Relaxed surfaces of Er2FeSi2 (C2/m)

Miller indices refer to the conventional cell with roughly a = 10.4 Å, b = 4.1 Å, c = 9.9 Å, beta = 118.5°. A slab's termination, or an adsorbate's site, needn't be the most stable one. Unless it was free, the lattice is the bulk crystal's, which may come from another functional.

A (20-1) slab (16 Er, 8 Fe and 16 Si atoms), relaxed in RPBE:
40
Lattice="8.3223 0 0 -2.0853 8.7537 0 0 0 23.9267" pbc="T T F"
Er -0.001 7.678 7.788
Er 4.161 7.678 7.788
Er 0.002 3.773 7.965
Er 4.163 3.773 7.965
Si 0.014 0.955 8.057
Si 4.175 0.955 8.057
Si 2.078 5.844 8.635
Si 6.24 5.844 8.635
Fe 2.105 1.555 8.964
Fe 6.267 1.555 8.964
Fe 2.047 8.027 9.777
Fe 6.208 8.027 9.777
Si 2.08 3.747 10.028
Si 6.241 3.747 10.028
Si -0.019 8.67 10.73
Si 4.143 8.67 10.73
Er -0.008 5.785 10.753
Er 4.153 5.785 10.753
Er -0.008 2 11.048
Er 4.153 2 11.048
Er 2.078 7.812 12.879
Er 6.239 7.812 12.879
Si 2.088 1.142 13.197
Si 6.249 1.142 13.197
Er 2.077 4.027 13.174
Er 6.238 4.027 13.174
Si -0.01 6.065 13.899
Si 4.151 6.065 13.899
Fe 0.023 1.786 14.149
Fe 4.184 1.786 14.149
Fe -0.036 8.257 14.963
Fe 4.125 8.257 14.963
Si -0.009 3.968 15.292
Si 4.152 3.968 15.292
Si -0.021 0.104 15.869
Si 4.141 0.104 15.869
Er 2.067 6.039 15.962
Er 6.228 6.039 15.962
Er 2.07 2.135 16.139
Er 6.231 2.135 16.139

A (20-1) slab with H added as an adsorbate (16 Er, 8 Fe, 1 H and 16 Si atoms, net moment 0.1 μB), relaxed in RPBE with the first 22 atoms held:
41
Lattice="8.3223 0 0 -2.0853 8.7537 0 0 0 23.9267" pbc="T T F"
Er -0.001 7.678 6.538
Er 4.161 7.678 6.538
Er 0.002 3.773 6.715
Er 4.163 3.773 6.715
Si 0.014 0.955 6.807
Si 4.175 0.955 6.807
Si 2.078 5.844 7.385
Si 6.24 5.844 7.385
Fe 2.105 1.555 7.714
Fe 6.267 1.555 7.714
Fe 2.047 8.027 8.527
Fe 6.208 8.027 8.527
Si 2.08 3.747 8.778
Si 6.241 3.747 8.778
Er -0.008 5.785 9.503
Er 4.153 5.785 9.503
Si -0.019 8.67 9.48
Si 4.143 8.67 9.48
Er -0.008 2 9.798
Er 4.153 2 9.798
Er 2.078 7.812 11.629
Er 6.239 7.812 11.629
Er 2.077 4.033 11.883
Er 6.235 4.03 11.936
Si 2.087 1.137 11.966
Si 6.248 1.143 11.968
Si -0.016 6.074 12.639
Si 4.157 6.081 12.645
Fe 0.021 1.754 12.92
Fe 4.179 1.791 12.896
Fe -0.027 8.258 13.745
Fe 4.117 8.274 13.734
Si 0.032 3.962 13.955
Si 4.11 3.971 13.967
Si 8.284 0.049 14.632
Si 4.163 0.143 14.633
Er 2.063 6.057 14.691
Er 2.057 2.138 14.886
Er 6.232 5.846 14.859
Er 6.238 2.326 15.023
H 6.247 4.173 16.292

A (20-1) slab with H added as an adsorbate (16 Er, 8 Fe, 1 H and 16 Si atoms, net moment 0.1 μB), relaxed in RPBE with the first 22 atoms held:
41
Lattice="8.3223 0 0 -2.0853 8.7537 0 0 0 23.9267" pbc="T T F"
Er -0.001 7.678 6.538
Er 4.161 7.678 6.538
Er 0.002 3.773 6.715
Er 4.163 3.773 6.715
Si 0.014 0.955 6.807
Si 4.175 0.955 6.807
Si 2.078 5.844 7.385
Si 6.24 5.844 7.385
Fe 2.105 1.555 7.714
Fe 6.267 1.555 7.714
Fe 2.047 8.027 8.527
Fe 6.208 8.027 8.527
Si 2.08 3.747 8.778
Si 6.241 3.747 8.778
Er -0.008 5.785 9.503
Er 4.153 5.785 9.503
Si -0.019 8.67 9.48
Si 4.143 8.67 9.48
Er -0.008 2 9.798
Er 4.153 2 9.798
Er 2.078 7.812 11.629
Er 6.239 7.812 11.629
Er 2.058 4.024 11.933
Er 6.249 4.03 11.932
Si 2.086 1.136 11.967
Si 6.253 1.138 11.956
Si -0.01 6.088 12.676
Si 4.151 6.095 12.663
Fe 0.022 1.776 12.92
Fe 4.189 1.794 12.854
Fe -0.033 8.292 13.765
Fe 4.119 8.288 13.754
Si 4.146 3.975 14.009
Si -0.014 3.966 14.074
Si 4.14 0.145 14.619
Si 8.293 0.119 14.596
Er 2.072 6.046 14.709
Er 6.224 6.051 14.717
Er 2.124 2.16 14.931
Er 6.162 2.165 14.933
H 4.145 1.226 15.941

A (20-1) slab with H added as an adsorbate (16 Er, 8 Fe, 1 H and 16 Si atoms, net moment 2 μB), relaxed in RPBE with the first 22 atoms held:
41
Lattice="8.3223 0 0 -2.0853 8.7537 0 0 0 23.9267" pbc="T T F"
Er -0.001 7.678 6.538
Er 4.161 7.678 6.538
Er 0.002 3.773 6.715
Er 4.163 3.773 6.715
Si 0.014 0.955 6.807
Si 4.175 0.955 6.807
Si 2.078 5.844 7.385
Si 6.24 5.844 7.385
Fe 2.105 1.555 7.714
Fe 6.267 1.555 7.714
Fe 2.047 8.027 8.527
Fe 6.208 8.027 8.527
Si 2.08 3.747 8.778
Si 6.241 3.747 8.778
Er -0.008 5.785 9.503
Er 4.153 5.785 9.503
Si -0.019 8.67 9.48
Si 4.143 8.67 9.48
Er -0.008 2 9.798
Er 4.153 2 9.798
Er 2.078 7.812 11.629
Er 6.239 7.812 11.629
Si 2.112 1.154 11.916
Er 2.023 4.048 11.926
Er 6.252 4.007 11.944
Si 6.311 1.084 12.107
Si 4.136 6.044 12.585
Si -0.022 6.134 12.701
Fe 0.119 1.98 12.83
Fe 4.2 1.823 12.887
Fe -0.109 8.332 13.706
Si 4.123 3.984 14.009
Fe 4.009 8.017 14.008
Si -0.047 4.068 14.09
Si 8.185 0.208 14.374
Si 4.042 0.16 14.574
Er 2.102 6.094 14.731
Er 6.137 6.149 14.708
Er 2.011 2.199 14.866
Er 6.188 2.188 14.883
H 4.109 7.071 15.326

A (20-1) slab with CH3 added as an adsorbate (1 C, 16 Er, 8 Fe, 3 H and 16 Si atoms, net moment 0.2 μB), relaxed in RPBE with the first 22 atoms held:
44
Lattice="8.3223 0 0 -2.0853 8.7537 0 0 0 23.9267" pbc="T T F"
Er -0.001 7.678 6.538
Er 4.161 7.678 6.538
Er 0.002 3.773 6.715
Er 4.163 3.773 6.715
Si 0.014 0.955 6.807
Si 4.175 0.955 6.807
Si 2.078 5.844 7.385
Si 6.24 5.844 7.385
Fe 2.105 1.555 7.714
Fe 6.267 1.555 7.714
Fe 2.047 8.027 8.527
Fe 6.208 8.027 8.527
Si 2.08 3.747 8.778
Si 6.241 3.747 8.778
Er -0.008 5.785 9.503
Er 4.153 5.785 9.503
Si -0.019 8.67 9.48
Si 4.143 8.67 9.48
Er -0.008 2 9.798
Er 4.153 2 9.798
Er 2.078 7.812 11.629
Er 6.239 7.812 11.629
Er 2.078 4.035 11.88
Er 6.232 4.031 11.926
Si 2.087 1.137 11.965
Si 6.25 1.144 11.964
Si -0.019 6.072 12.638
Si 4.16 6.081 12.648
Fe 0.021 1.752 12.919
Fe 4.182 1.797 12.89
Fe -0.026 8.257 13.742
Fe 4.117 8.28 13.728
Si 0.032 3.96 13.954
Si 4.107 3.974 13.971
Si 8.279 0.044 14.629
Si 4.164 0.148 14.628
Er 2.061 6.06 14.685
Er 2.054 2.137 14.879
Er 6.232 5.824 14.902
Er 6.238 2.336 15.019
C 6.237 4.337 16.928
H 7.149 4.798 17.364
H 5.368 4.884 17.353
H 6.178 3.36 17.46

A (20-1) slab with CH3 added as an adsorbate (1 C, 16 Er, 8 Fe, 3 H and 16 Si atoms, net moment 0.2 μB), relaxed in RPBE with the first 22 atoms held:
44
Lattice="8.3223 0 0 -2.0853 8.7537 0 0 0 23.9267" pbc="T T F"
Er -0.001 7.678 6.538
Er 4.161 7.678 6.538
Er 0.002 3.773 6.715
Er 4.163 3.773 6.715
Si 0.014 0.955 6.807
Si 4.175 0.955 6.807
Si 2.078 5.844 7.385
Si 6.24 5.844 7.385
Fe 2.105 1.555 7.714
Fe 6.267 1.555 7.714
Fe 2.047 8.027 8.527
Fe 6.208 8.027 8.527
Si 2.08 3.747 8.778
Si 6.241 3.747 8.778
Er -0.008 5.785 9.503
Er 4.153 5.785 9.503
Si -0.019 8.67 9.48
Si 4.143 8.67 9.48
Er -0.008 2 9.798
Er 4.153 2 9.798
Er 2.078 7.812 11.629
Er 6.239 7.812 11.629
Er 2.074 4.023 11.919
Er 6.237 4.027 11.918
Si 2.093 1.14 11.968
Si 6.238 1.14 11.965
Si 4.154 6.084 12.649
Si -0.009 6.086 12.653
Fe 0.018 1.765 12.912
Fe 4.179 1.741 12.951
Fe -0.01 8.29 13.758
Fe 4.113 8.281 13.754
Si -0.01 3.969 14.027
Si 4.151 3.958 14.025
Si 8.3 0.074 14.566
Si 4.148 0.145 14.732
Er 2.074 6.022 14.683
Er 6.228 6.025 14.707
Er 2.073 2.167 14.874
Er 6.23 2.17 14.878
C 4.148 0.856 16.662
H 3.259 1.42 17.028
H 5.014 1.456 17.027
H 2.08 8.699 17.279
